Relaxed structures: Fm-3m Ag(110) on Pca21 ZrO2(110)

3 cells of Ag(110) on 1 of ZrO2(110), with [1-1-2] along [001]; the film is strained by +3.4% and +1.7% in the plane and −1.6% along its normal. The learned potential PET-MAD placed the film on the substrate, for up to three pairs of terminations. DFT then relaxed up to 6 Å on each side of the interface, with the rest of the substrate held and the rest of the film rigid, and the same atoms of each slab alone.

The interface (Ag24O40Zr20), relaxed in r2SCAN+rVV10:
84
Lattice="5.0854 0 0 0 7.3101 0 0 0 43.2" pbc="T T F"
O 3.441 0.464 7.336
O 1.215 3.359 7.304
O 3.852 3.262 7.511
Zr 5.019 1.582 7.785
Zr 0.037 4.946 7.752
O 0.856 6.869 7.845
O 3.312 5.369 8.665
Zr 2.553 3.383 9.089
Zr 2.57 7.21 9.101
O 1.28 1.692 9.413
O 3.845 1.618 9.533
O 0.772 4.556 9.526
O 1.264 6.861 10.906
O 3.262 3.972 10.955
O 3.811 6.755 11.069
Zr 0.03 1.262 11.22
Zr 5.068 5.088 11.364
O 0.712 3.098 11.82
O 3.252 1.59 12.272
Zr 2.551 6.93 12.784
Zr 2.551 3.395 12.909
O 1.272 5.247 13.035
O 0.709 0.697 13.13
O 3.814 5.114 13.163
O 3.252 0.184 14.613
O 1.272 3.077 14.581
O 3.814 2.944 14.708
Zr 0.008 4.796 14.835
Zr 0.008 1.261 14.96
O 0.709 6.601 15.472
O 3.252 5.098 15.924
Zr 2.551 3.129 16.436
Zr 2.551 6.904 16.561
O 1.272 1.446 16.688
O 3.814 1.312 16.815
O 0.709 4.205 16.782
O 1.272 6.585 18.233
O 3.252 3.693 18.265
O 3.814 6.452 18.36
Zr 0.008 0.994 18.487
Zr 0.008 4.769 18.612
O 0.709 2.799 19.124
O 3.264 1.294 19.581
Zr 2.535 6.618 20.051
Zr 2.553 3.115 20.192
O 1.265 4.958 20.326
O 0.736 0.422 20.444
O 3.81 4.817 20.487
O 1.274 2.815 21.871
O 3.311 7.125 21.882
O 3.792 2.669 21.989
Zr 5.066 4.493 22.243
Zr 5.07 1.002 22.278
O 0.723 6.304 22.768
O 3.302 4.801 23.422
Zr 2.48 2.824 23.669
Zr 2.5 6.73 23.698
O 1.285 1.138 23.837
O 3.748 1.058 24.076
O 0.777 3.852 24.099
Ag 0.245 2.896 26.141
Ag 2.04 5.269 26.247
Ag 3.77 0.392 26.263
Ag 1.199 0.394 27.494
Ag 2.829 2.832 27.456
Ag 4.542 5.273 27.517
Ag 0.291 2.79 28.895
Ag 3.715 0.38 28.982
Ag 1.971 5.222 28.994
Ag 1.15 0.377 30.348
Ag 2.833 2.792 30.34
Ag 4.52 5.211 30.352
Ag 3.678 0.358 31.78
Ag 0.288 2.794 31.78
Ag 1.983 5.231 31.78
Ag 1.138 0.362 33.169
Ag 2.833 2.799 33.169
Ag 4.528 5.236 33.169
Ag 3.678 0.359 34.663
Ag 0.288 2.796 34.663
Ag 1.983 5.233 34.663
Ag 1.134 0.36 35.925
Ag 2.829 2.796 35.925
Ag 4.524 5.233 35.925

The strained slab of Fm-3m Ag(110) alone (Ag24), relaxed in r2SCAN+rVV10:
24
Lattice="5.0854 0 0 0 7.3101 0 0 0 23.04" pbc="T T F"
Ag 3.674 0.371 6.661
Ag 0.282 2.805 6.661
Ag 1.976 5.244 6.66
Ag 1.131 0.367 7.917
Ag 2.825 2.801 7.919
Ag 4.519 5.239 7.918
Ag 3.668 0.353 9.422
Ag 0.277 2.791 9.425
Ag 1.972 5.229 9.423
Ag 1.123 0.347 10.8
Ag 2.817 2.786 10.801
Ag 4.512 5.222 10.801
Ag 3.664 0.347 12.235
Ag 0.273 2.784 12.235
Ag 1.968 5.22 12.235
Ag 1.123 0.352 13.623
Ag 2.819 2.789 13.623
Ag 4.514 5.225 13.623
Ag 3.664 0.349 15.118
Ag 0.274 2.785 15.118
Ag 1.969 5.222 15.118
Ag 1.12 0.349 16.38
Ag 2.815 2.786 16.38
Ag 4.51 5.223 16.38

The interface (Ag24O40Zr20), relaxed in r2SCAN+rVV10:
84
Lattice="5.0854 0 0 0 7.3101 0 0 0 43.2" pbc="T T F"
O 2.822 5.507 6.96
Zr 2.353 3.627 7.727
O 3.853 1.583 7.83
O 1.371 1.667 7.848
Zr 2.623 7.285 7.891
O 0.573 4.38 7.99
O 1.244 6.842 9.347
O 3.165 4.057 9.43
Zr 0.017 1.344 9.465
O 3.82 6.774 9.523
Zr 0.008 5.056 9.786
O 0.665 3.089 10.309
O 3.212 1.618 10.674
Zr 2.52 6.98 11.262
Zr 2.534 3.383 11.391
O 1.275 5.254 11.499
O 0.701 0.701 11.569
O 3.812 5.104 11.615
O 1.272 3.077 13.031
O 3.252 0.184 13.064
O 3.814 2.944 13.159
Zr 0.008 4.796 13.285
Zr 0.008 1.261 13.41
O 0.709 6.601 13.922
O 3.252 5.098 14.374
Zr 2.551 3.129 14.887
Zr 2.551 6.904 15.011
O 1.272 1.446 15.138
O 0.709 4.205 15.233
O 3.814 1.312 15.266
O 3.252 3.693 16.716
O 1.272 6.585 16.683
O 3.814 6.452 16.811
Zr 0.008 0.994 16.937
Zr 0.008 4.769 17.062
O 0.709 2.799 17.574
O 3.252 1.297 18.026
Zr 2.551 6.637 18.539
Zr 2.551 3.102 18.664
O 1.272 4.954 18.79
O 0.709 0.403 18.885
O 3.814 4.821 18.918
O 1.27 2.786 20.336
O 3.238 7.199 20.373
O 3.813 2.642 20.455
Zr 5.081 4.5 20.569
Zr 5.075 0.957 20.685
O 0.647 6.291 21.265
O 3.191 4.787 21.611
Zr 2.548 2.867 22.217
O 1.288 1.123 22.414
Zr 2.563 6.566 22.381
O 0.646 3.863 22.532
O 3.788 1.077 22.589
Zr 0.063 0.552 24.03
O 3.138 3.554 24.028
O 3.888 6.195 23.951
O 1.298 6.244 24.055
Zr 4.965 4.382 24.28
O 0.37 2.391 24.868
Ag 2.586 3.809 26.405
Ag 1.107 6.305 26.526
Ag 4.396 1.506 26.67
Ag 3.632 6.332 27.743
Ag 0.117 3.964 27.786
Ag 1.887 1.412 27.894
Ag 2.697 3.884 29.199
Ag 4.419 1.465 29.349
Ag 1.049 6.328 29.289
Ag 1.873 1.472 30.709
Ag 0.172 3.896 30.657
Ag 3.573 6.298 30.658
Ag 4.418 1.446 32.106
Ag 2.723 3.883 32.106
Ag 1.028 6.32 32.106
Ag 1.878 1.441 33.495
Ag 0.183 3.878 33.495
Ag 3.574 6.315 33.495
Ag 4.419 1.445 34.989
Ag 2.724 3.881 34.989
Ag 1.029 6.318 34.989
Ag 1.875 1.444 36.251
Ag 0.179 3.881 36.251
Ag 3.57 6.317 36.251
